Relaxed crystal structures

Fe3V2SbO12 (Cc), relaxed in r2SCAN+U:
{"group": "Cc", "cell": {"a": 9.211, "b": 9.216, "c": 10.09, "beta": 117.34}, "sites": [["Fe", "4a", 0.003, 0.8766, 0.005], ["Fe", "4a", 0.8152, 0.6329, 0.163], ["Fe", "4a", 0.6728, 0.869, 0.3336], ["V", "4a", 0.1544, 0.8527, 0.3462], ["V", "4a", 0.9918, 0.603, 0.5124], ["Sb", "4a", 0.8394, 0.8743, 0.6746], ["O", "4a", 0.836, 0.723, 0.9877], ["O", "4a", 0.1458, 0.0319, 0.9862], ["O", "4a", 0.6709, 0.7819, 0.1561], ["O", "4a", 0.976, 0.4788, 0.1557], ["O", "4a", 0.5183, 0.7269, 0.3385], ["O", "4a", 0.8167, 0.0257, 0.3356], ["O", "4a", 0.0175, 0.7249, 0.3365], ["O", "4a", 0.3354, 0.0364, 0.35], ["O", "4a", 0.855, 0.7721, 0.5083], ["O", "4a", 0.1522, 0.4747, 0.5078], ["O", "4a", 0.6876, 0.7176, 0.6803], ["O", "4a", 0.9979, 0.0269, 0.6801]]}

MnVO4 (Cc), relaxed in r2SCAN+U:
{"group": "Ia", "cell": {"a": 5.535, "b": 9.343, "c": 5.521, "beta": 117.88}, "sites": [["Mn", "4a", 0, 0.1194, 0], ["V", "4a", 0.5411, 0.1167, 0.4875], ["O", "4a", 0.1483, 0.9649, 0.8304], ["O", "4a", 0.8325, 0.2791, 0.1491], ["O", "4a", 0.6629, 0.9781, 0.3585], ["O", "4a", 0.3461, 0.2851, 0.682]]}

MnFe2V3O12 (Cc), relaxed in r2SCAN+U:
{"group": "Cc", "cell": {"a": 9.336, "b": 9.221, "c": 9.898, "beta": 118.22}, "sites": [["Fe", "4a", 0, 0.863, 0], ["Mn", "4a", 0.8403, 0.631, 0.1658], ["Fe", "4a", 0.6664, 0.8628, 0.331], ["V", "4a", 0.1502, 0.8762, 0.3432], ["V", "4a", 0.9879, 0.6337, 0.5108], ["V", "4a", 0.8163, 0.8718, 0.6771], ["O", "4a", 0.8472, 0.7137, 0.9946], ["O", "4a", 0.1548, 0.0207, 0.989], ["O", "4a", 0.6779, 0.7804, 0.1517], ["O", "4a", 0.9892, 0.4733, 0.1543], ["O", "4a", 0.5115, 0.7207, 0.323], ["O", "4a", 0.8201, 0.0258, 0.3248], ["O", "4a", 0.0289, 0.7324, 0.3414], ["O", "4a", 0.3464, 0.0383, 0.3397], ["O", "4a", 0.8599, 0.7717, 0.5073], ["O", "4a", 0.1805, 0.4662, 0.5149], ["O", "4a", 0.6934, 0.7284, 0.675], ["O", "4a", 1.011, 0.0303, 0.68]]}

Fe3V2WO12 (Cc), relaxed in r2SCAN+U:
{"group": "Cc", "cell": {"a": 9.226, "b": 9.244, "c": 10.043, "beta": 117.57}, "sites": [["Fe", "4a", 0.003, 0.8796, 0.005], ["Fe", "4a", 0.8139, 0.621, 0.1707], ["Fe", "4a", 0.6501, 0.8741, 0.3255], ["V", "4a", 0.1586, 0.8463, 0.3515], ["V", "4a", 0.98, 0.6146, 0.5082], ["W", "4a", 0.831, 0.8847, 0.6707], ["O", "4a", 0.8311, 0.7276, 0.9919], ["O", "4a", 0.1379, 0.031, 0.9885], ["O", "4a", 0.6613, 0.779, 0.1574], ["O", "4a", 0.9677, 0.4787, 0.1678], ["O", "4a", 0.4994, 0.7233, 0.3303], ["O", "4a", 0.805, 0.0273, 0.3301], ["O", "4a", 0.0111, 0.7271, 0.3417], ["O", "4a", 0.3178, 0.0334, 0.3516], ["O", "4a", 0.8371, 0.7742, 0.5156], ["O", "4a", 0.1429, 0.468, 0.5167], ["O", "4a", 0.6767, 0.717, 0.6851], ["O", "4a", 0.9769, 0.0238, 0.6748]]}

Mn3V2SbO12 (Cc), relaxed in r2SCAN+U:
{"group": "Cc", "cell": {"a": 9.261, "b": 9.257, "c": 9.912, "beta": 117.39}, "sites": [["Mn", "4a", 0.003, 0.8748, 0.004], ["Mn", "4a", 0.8239, 0.6328, 0.1636], ["Mn", "4a", 0.6649, 0.8758, 0.3285], ["V", "4a", 0.1526, 0.8561, 0.3433], ["V", "4a", 0.9849, 0.6126, 0.5051], ["Sb", "4a", 0.8363, 0.8752, 0.6693], ["O", "4a", 0.8353, 0.7202, 0.9943], ["O", "4a", 0.1521, 0.0361, 0.9928], ["O", "4a", 0.6719, 0.7905, 0.1611], ["O", "4a", 0.9797, 0.4779, 0.1529], ["O", "4a", 0.5168, 0.7221, 0.3391], ["O", "4a", 0.8234, 0.0286, 0.3393], ["O", "4a", 0.0163, 0.7237, 0.3348], ["O", "4a", 0.3299, 0.0325, 0.3404], ["O", "4a", 0.8558, 0.7698, 0.5038], ["O", "4a", 0.1532, 0.4711, 0.498], ["O", "4a", 0.6846, 0.7189, 0.673], ["O", "4a", 0.9948, 0.0279, 0.6736]]}

CrVO4 (Cc), relaxed in r2SCAN:
{"group": "Ia", "cell": {"a": 5.438, "b": 9.071, "c": 5.359, "beta": 115.63}, "sites": [["Cr", "4a", 0, 0.1184, 0], ["V", "4a", 0.5383, 0.123, 0.4954], ["O", "4a", 0.1363, 0.9715, 0.8332], ["O", "4a", 0.8397, 0.2742, 0.1437], ["O", "4a", 0.6599, 0.9764, 0.3579], ["O", "4a", 0.3538, 0.2838, 0.6776]]}

Fe3RuV2O12 (Cc), relaxed in r2SCAN+U:
{"group": "Cc", "cell": {"a": 9.149, "b": 9.163, "c": 10.013, "beta": 117.34}, "sites": [["Fe", "4a", 0.003, 0.8816, 0.005], ["Fe", "4a", 0.8143, 0.6305, 0.164], ["Fe", "4a", 0.6745, 0.8683, 0.3354], ["V", "4a", 0.1577, 0.8498, 0.3442], ["V", "4a", 0.9945, 0.5994, 0.5121], ["Ru", "4a", 0.8415, 0.8744, 0.6747], ["O", "4a", 0.8371, 0.7254, 0.9878], ["O", "4a", 0.1448, 0.0308, 0.9861], ["O", "4a", 0.6699, 0.782, 0.1559], ["O", "4a", 0.9764, 0.4792, 0.1574], ["O", "4a", 0.5125, 0.7263, 0.3321], ["O", "4a", 0.8142, 0.0273, 0.33], ["O", "4a", 0.0166, 0.7244, 0.3367], ["O", "4a", 0.3304, 0.0345, 0.3489], ["O", "4a", 0.8534, 0.7726, 0.51], ["O", "4a", 0.15, 0.4737, 0.5071], ["O", "4a", 0.6863, 0.7168, 0.6808], ["O", "4a", 0.992, 0.0239, 0.678]]}
